Relaxed surfaces of Ti2GaN (P63/mmc)

Miller indices refer to the conventional cell with roughly a = 3.0 Å, c = 13.2 Å. A slab's termination, or an adsorbate's site, needn't be the most stable one. Unless it was free, the lattice is the bulk crystal's, which may come from another functional.

A (10-14) slab (12 Ga, 12 N and 24 Ti atoms), relaxed in PBEsol:
48
Lattice="2.9785 0 0 0 16.7408 0 0 0 26.2107" pbc="T T F"
Ga 0 6.621 7.413
Ti 0 3.815 7.452
N 0 10.379 7.922
Ti 1.489 8.985 8.031
N 0 2.03 8.07
Ti 1.489 11.729 8.149
Ga 0 13.993 8.638
Ti 0 0.168 8.73
Ti 1.489 2.418 9.391
Ga 1.489 5.143 9.359
N 1.489 0.444 10.049
Ti 0 7.362 10.059
N 1.489 8.79 10.056
Ti 0 10.221 10.089
Ga 1.489 12.475 10.737
Ti 1.489 15.209 10.68
Ti 0 0.792 11.426
Ga 0 3.547 11.426
Ti 1.489 5.77 12.073
N 0 7.202 12.094
Ti 1.489 8.639 12.106
N 0 15.567 12.074
Ga 0 10.869 12.761
Ti 0 13.621 12.753
Ga 1.489 1.945 13.449
Ti 1.489 15.933 13.458
Ti 0 4.175 14.105
N 1.489 5.611 14.117
Ti 0 7.043 14.138
N 1.489 13.987 14.136
Ga 1.489 9.267 14.785
Ti 1.489 12.021 14.784
Ga 0 0.339 15.474
Ti 0 14.346 15.53
Ti 1.489 2.593 16.122
N 0 4.023 16.154
Ti 1.489 5.452 16.151
N 0 12.37 16.162
Ti 0 10.396 16.819
Ga 0 7.67 16.852
Ti 1.489 12.646 17.481
Ga 1.489 15.561 17.573
Ti 0 1.085 18.061
N 1.489 10.783 18.14
Ti 0 3.829 18.18
N 1.489 2.435 18.289
Ga 1.489 6.192 18.798
Ti 1.489 8.998 18.759

A (10-13) slab (20 Ga, 20 N and 40 Ti atoms), relaxed in PBEsol:
80
Lattice="2.9785 0 0 0 30.573 0 0 0 25.8227" pbc="T T F"
N 0 5.513 7.419
Ti 0 3.851 8.29
Ga 1.489 8.993 8.33
Ti 1.489 19.114 8.317
Ga 0 24.178 8.324
Ti 1.489 6.218 8.38
N 1.489 12.705 8.39
Ti 0 14.065 8.44
N 0 27.935 8.352
Ti 1.489 29.3 8.389
Ga 0 1.002 8.615
Ti 0 11.341 8.672
Ga 1.489 16.34 8.669
Ti 0 21.467 8.66
Ti 1.489 26.575 8.653
N 1.489 4.419 9.518
N 0 19.654 9.571
Ti 1.489 2.514 10.439
Ga 0 7.677 10.389
Ti 0 17.813 10.503
Ga 1.489 22.931 10.485
Ti 0 28.067 10.518
Ti 1.489 12.811 10.56
N 0 11.393 10.712
N 1.489 26.646 10.684
Ti 0 4.944 10.834
Ti 1.489 9.984 10.888
Ga 0 15.109 10.93
Ti 1.489 20.213 10.886
Ti 0 25.23 10.875
Ga 1.489 30.382 10.856
N 0 3.073 11.753
N 1.489 18.358 11.83
Ti 0 1.223 12.684
Ga 1.489 6.337 12.691
Ga 0 21.627 12.738
Ti 1.489 26.778 12.732
Ti 0 11.503 12.773
Ti 1.489 16.513 12.753
N 1.489 10.063 12.911
N 0 25.35 12.911
Ti 0 8.624 13.05
Ti 1.489 3.613 13.07
Ga 1.489 13.789 13.132
Ti 0 18.903 13.139
Ti 1.489 23.922 13.091
Ga 0 29.072 13.085
N 1.489 1.768 13.992
N 0 17.053 14.07
Ga 0 5.017 14.893
Ti 1.489 10.143 14.934
Ti 0 25.469 14.948
Ti 1.489 30.487 14.937
Ti 0 15.183 14.989
Ga 1.489 20.318 14.966
N 0 8.733 15.111
N 1.489 24.053 15.139
Ti 0 2.314 15.32
Ti 1.489 7.316 15.262
Ti 0 22.632 15.304
Ga 1.489 27.768 15.338
Ga 0 12.45 15.434
Ti 1.489 17.613 15.383
N 0 0.472 16.252
N 1.489 15.707 16.305
Ga 1.489 3.786 17.154
Ti 0 8.785 17.151
Ga 0 19.125 17.208
Ti 1.489 24.125 17.17
Ti 0 29.232 17.163
Ti 0 6.062 17.382
N 1.489 7.422 17.433
Ti 1.489 13.908 17.442
Ti 1.489 21.4 17.433
Ti 1.489 1.013 17.505
Ga 1.489 11.133 17.493
Ti 0 16.275 17.532
N 0 22.765 17.471
Ga 0 26.522 17.499
N 0 14.614 18.404

A (0001) slab (2 Ga, 2 N and 4 Ti atoms), relaxed in PBEsol with the first 3 atoms held:
8
Lattice="2.9785 0 0 -1.4893 2.5795 0 0 0 25.7269" pbc="T T F"
Ga 0 1.72 11.785
Ti 1.489 0.86 13.942
N 0 0 15.081
Ti 0 1.72 7.371
N 0 0 8.484
Ti 1.489 0.86 9.62
Ti 0 1.72 16.238
Ga 1.489 0.86 18.396

A (11-28) slab (20 Ga, 20 N and 40 Ti atoms), relaxed in PBEsol:
80
Lattice="5.159 0 0 0 17.7691 0 0 0 25.3257" pbc="T T F"
Ti 1.815 5.632 7.465
Ti 3.344 14.517 7.465
N 2.73 3.974 7.683
N 2.429 12.858 7.683
Ga 0.88 8.195 7.763
Ga 4.279 17.08 7.763
Ti 3.471 2.158 8.093
Ti 1.688 11.043 8.093
Ti 4.335 4.757 8.548
Ti 0.824 13.642 8.548
Ga 3.461 7.375 8.675
Ga 1.698 16.26 8.675
N 5.127 2.903 8.753
N 0.032 11.788 8.753
Ti 0.781 1.087 9.177
Ti 4.378 9.971 9.177
Ti 1.673 3.73 9.478
Ti 3.486 12.614 9.478
N 2.541 1.907 9.87
Ga 0.923 6.372 9.906
N 2.618 10.791 9.87
Ga 4.236 15.257 9.906
Ti 3.381 0.076 10.251
Ti 1.778 8.96 10.251
Ti 4.243 2.753 10.691
Ti 0.916 11.638 10.691
N 5.129 0.901 10.998
Ga 3.421 5.355 11.004
N 0.03 9.785 10.998
Ga 1.738 14.24 11.004
Ti 4.31 7.933 11.332
Ti 0.849 16.818 11.332
Ti 1.698 1.758 11.748
Ti 3.461 10.643 11.748
Ga 0.839 4.349 12.079
N 2.6 8.793 12.119
Ga 4.32 13.234 12.079
N 2.559 17.677 12.119
Ti 1.721 6.952 12.467
Ti 3.438 15.836 12.467
Ti 4.301 0.729 12.858
Ti 0.858 9.614 12.858
Ga 3.418 3.332 13.247
N 5.139 7.773 13.207
Ga 1.741 12.217 13.247
N 0.02 16.657 13.207
Ti 4.277 5.923 13.578
Ti 0.882 14.808 13.578
Ti 3.428 8.632 13.994
Ti 1.731 17.517 13.994
Ga 0.841 2.326 14.322
N 2.549 6.781 14.327
Ga 4.318 11.21 14.322
N 2.61 15.665 14.327
Ti 1.664 4.928 14.635
Ti 3.495 13.813 14.635
Ti 0.801 7.606 15.074
Ti 4.358 16.49 15.074
Ga 3.502 1.309 15.419
Ga 1.657 10.194 15.419
N 5.12 5.774 15.456
N 0.039 14.659 15.456
Ti 4.253 3.952 15.848
Ti 0.906 12.836 15.848
Ti 3.36 6.594 16.149
Ti 1.799 15.479 16.149
N 2.548 4.778 16.573
N 2.611 13.662 16.573
Ga 0.881 0.306 16.651
Ga 4.278 9.19 16.651
Ti 1.755 2.924 16.777
Ti 3.404 11.808 16.777
Ti 0.891 5.523 17.233
Ti 4.268 14.407 17.233
N 0.151 3.707 17.642
Ga 1.7 8.371 17.563
N 5.008 12.592 17.642
Ga 3.459 17.255 17.563
Ti 4.394 2.049 17.86
Ti 0.765 10.934 17.86

A (10-13) slab (10 Ga, 10 N and 20 Ti atoms), relaxed in PBEsol with the first 16 atoms held:
40
Lattice="2.9785 0 0 1.4893 15.2865 0 0 0 24.9166" pbc="T T F"
Ti 1.489 2.525 10.481
Ga 2.979 7.656 10.501
Ti 1.489 12.787 10.522
N 2.979 11.369 10.687
Ti 2.979 4.926 10.893
Ti 1.489 9.951 10.851
Ga 2.979 15.082 10.872
N 2.979 3.073 11.799
Ti 2.979 1.22 12.705
Ga 1.489 6.35 12.726
Ti 2.979 11.481 12.747
N 1.489 10.063 12.911
Ti 1.489 3.62 13.118
Ti 2.979 8.645 13.076
Ga 1.489 13.776 13.097
N 1.489 1.767 14.024
N 2.979 5.519 7.477
Ti 2.979 3.855 8.336
Ga 1.489 8.953 8.332
Ti 1.489 6.219 8.442
N 1.489 12.663 8.355
Ti 2.979 14.027 8.397
Ti 2.979 11.303 8.647
Ga 2.979 1.011 8.652
N 1.489 4.418 9.568
Ga 2.979 5.025 14.935
Ti 1.489 10.171 14.952
Ti 2.979 15.194 14.956
N 2.979 8.755 15.133
Ti 1.489 7.335 15.292
Ti 2.979 2.31 15.352
Ga 2.979 12.472 15.351
N 2.979 0.462 16.272
Ga 1.489 3.794 17.186
Ti 2.979 8.808 17.166
Ti 1.489 13.933 17.181
Ti 2.979 6.082 17.413
Ti 1.489 1.003 17.525
N 1.489 7.444 17.462
Ga 1.489 11.213 17.504

A (30-32) slab (24 Ga, 24 N and 48 Ti atoms), relaxed in PBEsol with the first 44 atoms held:
96
Lattice="2.9785 0 0 0 39.8843 0 0 0 27.2102" pbc="T T F"
Ga 1.489 2.49 11.334
Ga 0 35.726 11.334
Ti 1.489 17.922 11.613
Ti 0 24.57 11.613
N 0 12.405 11.76
N 1.489 32.347 11.76
Ti 0 0.24 11.908
Ti 1.489 6.888 11.908
Ga 1.489 22.32 12.187
Ga 0 28.968 12.187
Ti 0 4.516 12.466
Ti 1.489 11.164 12.466
N 0 18.941 12.613
N 1.489 38.883 12.613
Ti 1.489 26.719 12.76
Ti 0 33.366 12.76
Ga 0 8.915 13.039
Ga 1.489 15.562 13.039
Ti 1.489 30.995 13.318
Ti 0 37.642 13.318
N 1.489 5.535 13.466
N 0 25.477 13.466
Ti 0 13.313 13.613
Ti 1.489 19.96 13.613
Ga 0 2.156 13.892
Ga 1.489 35.393 13.892
Ti 0 17.589 14.171
Ti 1.489 24.236 14.171
N 1.489 12.071 14.318
N 0 32.014 14.318
Ti 0 6.554 14.466
Ti 1.489 39.791 14.466
Ga 0 21.987 14.745
Ga 1.489 28.634 14.745
Ti 1.489 4.183 15.023
Ti 0 10.83 15.023
N 1.489 18.608 15.171
N 0 38.55 15.171
Ti 0 26.385 15.318
Ti 1.489 33.032 15.318
Ga 1.489 8.581 15.597
Ga 0 15.228 15.597
Ti 0 30.661 15.876
Ti 1.489 37.308 15.876
Ti 0 5.171 7.598
Ga 1.489 16.215 8.102
N 1.489 6.293 8.283
Ti 1.489 31.647 8.453
Ti 0 13.965 8.642
Ga 0 2.7 8.8
N 1.489 12.691 9.123
N 0 32.771 9.136
Ti 0 18.253 9.197
Ti 0 7.197 9.345
Ti 1.489 0.529 9.474
Ga 1.489 29.168 9.657
Ti 1.489 4.838 9.901
Ti 0 11.541 9.912
N 1.489 19.361 9.992
N 0 39.146 9.971
Ti 1.489 33.673 10.2
Ti 0 26.992 10.331
Ga 1.489 9.261 10.447
Ga 0 15.896 10.524
N 1.489 25.722 10.826
Ti 0 31.311 10.75
Ti 1.489 38.004 10.765
N 0 5.877 10.913
Ti 1.489 13.657 11.07
Ti 0 20.266 11.056
N 1.489 25.142 16.015
N 0 5.148 16.068
Ti 1.489 12.951 16.164
Ti 0 19.637 16.159
Ga 1.489 1.802 16.391
Ga 0 35.058 16.411
Ti 1.489 17.288 16.727
Ti 0 23.891 16.717
Ti 1.489 6.212 16.89
N 1.489 31.626 16.919
N 0 11.805 16.962
Ti 0 39.408 17.016
Ga 0 28.278 17.244
Ga 1.489 21.655 17.258
Ti 1.489 10.532 17.451
Ti 0 32.693 17.738
N 0 18.195 17.787
N 1.489 38.27 17.826
Ti 1.489 25.993 17.862
Ga 0 8.267 17.991
Ti 0 36.994 18.298
Ti 1.489 19.302 18.581
N 0 24.856 18.671
Ga 1.489 34.738 18.829
Ti 1.489 23.581 19.144
Ga 0 21.333 19.685

A (1 0 -1 10) slab (18 Ga, 18 N and 36 Ti atoms), relaxed in PBEsol:
72
Lattice="2.9785 0 0 0 28.9684 0 0 0 25.3381" pbc="T T F"
Ti 1.489 4.759 7.418
N 0 6.07 7.884
Ga 0 13.657 7.896
Ti 1.489 18.553 7.886
N 1.489 20.495 8.113
Ga 0 27.277 8.178
Ti 1.489 22.389 8.273
Ti 0 2.381 8.468
Ti 1.489 7.187 8.653
Ga 1.489 11.477 9.009
Ti 0 16.191 8.967
N 1.489 3.647 9.093
N 0 18.239 9.206
Ga 1.489 25.015 9.271
Ti 0 20.276 9.458
Ti 1.489 0.048 9.618
Ti 0 4.949 9.728
Ga 0 9.142 9.882
N 0 1.357 10.237
Ti 1.489 13.887 10.236
N 1.489 15.932 10.37
Ti 1.489 17.975 10.608
Ga 0 22.745 10.551
Ti 1.489 2.638 10.862
Ti 0 26.756 10.892
Ga 1.489 6.681 11.267
Ti 0 11.587 11.285
N 1.489 28.055 11.445
N 0 13.635 11.628
Ti 0 15.685 11.795
Ga 1.489 20.488 11.769
Ti 0 0.367 12.043
Ti 1.489 24.494 12.045
Ti 1.489 9.245 12.307
Ga 0 4.394 12.409
N 1.489 11.296 12.669
N 0 25.78 12.669
Ga 0 18.198 12.929
Ti 1.489 13.347 13.031
Ti 0 22.225 13.295
Ti 1.489 27.067 13.293
Ti 0 6.907 13.543
Ga 1.489 2.104 13.569
N 0 8.957 13.71
N 1.489 23.506 13.893
Ti 0 11.005 14.053
Ga 1.489 15.911 14.071
Ti 0 24.804 14.446
Ti 1.489 19.955 14.476
Ti 1.489 4.617 14.73
Ga 0 28.815 14.787
N 1.489 6.66 14.968
Ti 1.489 8.705 15.102
N 0 21.235 15.101
Ga 0 13.45 15.456
Ti 0 17.643 15.61
Ti 1.489 22.544 15.72
Ti 0 2.316 15.88
N 0 4.353 16.132
Ga 1.489 26.546 16.067
N 1.489 18.945 16.245
Ga 1.489 11.115 16.329
Ti 0 6.401 16.371
Ti 1.489 15.405 16.685
Ti 0 20.211 16.87
Ti 1.489 0.203 17.065
N 1.489 2.097 17.225
Ga 0 24.284 17.16
Ga 0 8.935 17.442
Ti 1.489 4.039 17.452
N 0 16.522 17.454
Ti 1.489 17.833 17.92

A (10-15) slab (12 Ga, 12 N and 24 Ti atoms), relaxed in PBEsol with the first 18 atoms held:
48
Lattice="2.9785 0 0 1.4893 18.4428 0 0 0 25.4557" pbc="T T F"
Ti 1.489 10.839 10.73
Ti 1.489 1.317 11.038
Ga 1.489 4.061 11.316
N 2.979 17.743 11.47
Ga 2.979 12.982 11.624
Ti 2.979 15.726 11.902
Ti 2.979 6.204 12.209
N 1.489 7.619 12.392
Ti 2.979 9.035 12.574
Ti 1.489 17.956 12.882
Ga 2.979 2.257 13.16
N 1.489 15.939 13.314
Ga 1.489 11.178 13.467
Ti 1.489 13.922 13.746
Ti 1.489 4.4 14.053
N 2.979 5.816 14.236
Ti 1.489 7.232 14.418
Ti 2.979 16.152 14.725
Ti 1.489 4.78 7.415
Ga 1.489 7.564 7.674
N 1.489 2.941 7.835
Ga 2.979 16.758 7.92
Ti 1.489 1.017 8.26
Ti 2.979 9.848 8.555
N 1.489 11.245 8.598
Ti 2.979 12.551 8.973
Ti 2.979 3.161 9.192
Ga 2.979 5.882 9.454
N 2.979 1.12 9.622
Ga 1.489 14.796 9.626
Ti 1.489 17.533 10.075
Ti 1.489 8.009 10.391
N 2.979 9.422 10.551
Ga 1.489 0.426 14.991
N 2.979 14.118 15.152
Ga 2.979 9.359 15.345
Ti 2.979 12.082 15.604
Ti 2.979 2.592 15.877
N 1.489 4.02 16.066
Ti 2.979 5.448 16.26
Ti 1.489 14.248 16.494
Ga 1.489 17.101 16.906
N 1.489 12.32 16.957
Ga 1.489 7.673 17.163
Ti 1.489 10.48 17.382
Ti 1.489 0.843 17.636
N 2.979 2.162 18.005
Ti 1.489 3.548 18.004
